Relaxed crystal structures

AgInS2 (I-42d), relaxed in HSEsol:
{"group": "I-42d", "cell": {"a": 5.83, "c": 11.228}, "sites": [["Ag", "4a", 0, 0, 0], ["In", "4b", 0, 0, 0.5], ["S", "8d", 0.2613, 0.25, 0.125]]}

LiAlS2 (I-42d), relaxed in HSEsol:
{"group": "I-42d", "cell": {"a": 5.539, "c": 10.146}, "sites": [["Li", "4a", 0, 0, 0], ["Al", "4b", 0, 0, 0.5], ["S", "8d", 0.2767, 0.25, 0.125]]}

LiAlS2 (Pmc21), relaxed in HSEsol:
{"group": "Pmc2_1", "cell": {"a": 3.671, "b": 6.843, "c": 6.155}, "sites": [["Al", "2a", 0, 0.3451, 0], ["Li", "2b", 0.5, 0.8351, 0.9989], ["S", "2a", 0, 0.3514, 0.3658], ["S", "2b", 0.5, 0.8224, 0.391]]}

LiAlS2 (P-4m2), relaxed in HSEsol:
{"group": "P-4m2", "cell": {"a": 3.665, "c": 5.698}, "sites": [["Al", "1a", 0, 0, 0], ["Li", "1c", 0.5, 0.5, 0.5], ["S", "2g", 0, 0.5, 0.2322]]}

NaAlS2 (Pmc21), relaxed in HSEsol:
{"group": "Pmc2_1", "cell": {"a": 3.708, "b": 7.694, "c": 6.365}, "sites": [["Al", "2a", 0, 0.3567, 0], ["Na", "2b", 0.5, 0.8423, 0.9856], ["S", "2a", 0, 0.3827, 0.3505], ["S", "2b", 0.5, 0.8029, 0.417]]}
